Relaxed structures: I-43d Y2C3(100) on F-43m ZnS(100)

2 cells of Y2C3(100) on 10 of ZnS(100), with [011] along [02-1]; the film is strained by +3.3% and +3.3% in the plane and −1.4% along its normal. The learned potential PET-MAD placed the film on the substrate, for up to three pairs of terminations. DFT then relaxed up to 6 Å on each side of the interface, with the rest of the substrate held and the rest of the film rigid, and the same atoms of each slab alone.

The strained slab of I-43d Y2C3(100) alone (72 C and 48 Y atoms), relaxed in r2SCAN+rVV10:
120
Lattice="-3.7975 11.3925 0 -11.3925 -3.7975 0 0 0 25.6" pbc="T T F"
C -1.777 0.326 6.574
C -9.372 4.123 6.574
C -1.572 1.519 6.951
C -9.167 5.316 6.95
Y -9.471 1.737 7.196
Y -5.674 9.332 7.196
Y -6.96 3.997 7.318
Y -14.555 7.794 7.318
C -9.771 -0.496 7.747
C -5.974 7.099 7.747
C -10.156 -1.577 8.378
Y -12.451 -0.347 8.409
C -6.358 6.018 8.379
Y -8.653 7.248 8.409
Y -7.603 -1.833 8.492
Y -3.806 5.762 8.492
C -5.137 -1.533 8.559
C -11.415 2.119 8.639
C -12.732 2.264 8.559
C -4.845 3.261 8.631
C -3.533 3.266 8.609
C -12.439 7.058 8.63
C -11.128 7.064 8.609
C -7.618 9.714 8.639
C -8.088 2.901 9.059
C -4.291 10.495 9.058
Y -2.551 0.508 9.184
Y -10.147 4.306 9.184
Y -6.184 1.153 9.28
Y -13.779 4.951 9.28
Y -10.476 -2.9 10.427
Y -9.75 0.533 10.398
C -8.175 2.595 10.394
Y -6.678 4.695 10.427
Y -5.952 8.128 10.398
C -4.378 10.191 10.394
C -11.882 -0.637 10.737
C -7.402 -0.606 10.703
C -1.383 2.133 10.742
C -8.978 5.93 10.742
C -8.085 6.958 10.737
C -3.604 6.989 10.703
C -8.277 -1.641 10.758
C -4.479 5.954 10.758
C -4.473 0.812 11.076
C -12.068 4.61 11.076
Y -5.111 -1.595 11.202
Y -12.706 2.202 11.202
Y -3.642 3.156 11.197
Y -11.236 6.954 11.197
Y -1.985 0.076 12.398
Y -6.806 1.462 12.398
Y -9.58 3.874 12.398
Y -14.401 5.26 12.398
C -4.414 0.699 12.459
C -12.009 4.497 12.459
C -10.674 1.571 12.704
C -5.708 3.765 12.745
C -13.303 7.563 12.745
C -6.876 9.166 12.704
C -10.578 -3.03 12.831
C -9.558 0.825 12.821
C -6.78 4.565 12.831
C -5.761 8.42 12.821
Y -8.438 -1.45 13.179
Y -11.719 -0.787 13.187
C -2.491 4.573 13.17
Y -4.64 6.145 13.179
Y -7.922 6.808 13.187
C -10.086 8.37 13.17
Y -4.844 -0.946 14.43
Y -12.439 2.852 14.43
Y -4.094 2.432 14.451
C -2.741 4.646 14.476
Y -11.689 6.229 14.451
C -10.336 8.443 14.476
C -2.127 0.019 14.821
C -6.373 1.367 14.825
C -9.722 3.817 14.821
C -13.968 5.164 14.825
C -1.794 1.351 14.949
C -9.389 5.148 14.949
C -7.066 0.191 14.976
C -3.269 7.786 14.976
Y -10.901 -3.503 15.158
C -10.159 -1.054 15.25
Y -9.344 1.383 15.194
Y -7.103 4.092 15.158
C -6.361 6.541 15.25
Y -5.547 8.978 15.194
Y -7.748 -1.771 16.283
Y -3.951 5.824 16.283
Y -1.246 3.2 16.418
Y -8.841 6.998 16.418
C -10.24 -1.403 16.58
C -6.443 6.192 16.58
C -11.574 1.747 16.774
C -7.777 9.342 16.774
C -4.863 -1.083 17.012
C -12.458 2.715 17.012
Y -6.098 1.044 17.15
C -3.927 2.337 17.09
C -7.857 2.909 17.13
C -4.635 3.42 17.131
Y -13.693 4.842 17.15
C -11.522 6.135 17.09
C -12.23 7.217 17.131
C -4.059 10.504 17.13
Y -2.623 0.239 17.195
Y -10.218 4.037 17.195
C -8.523 1.966 17.763
C -4.725 9.561 17.763
Y -10.441 -2.93 18.28
Y -6.644 4.665 18.28
Y -10.186 0.448 18.381
Y -6.388 8.043 18.381
C -1.368 1.804 18.655
C -8.963 5.601 18.655
C -12.011 -1.049 19.026
C -8.213 6.546 19.026
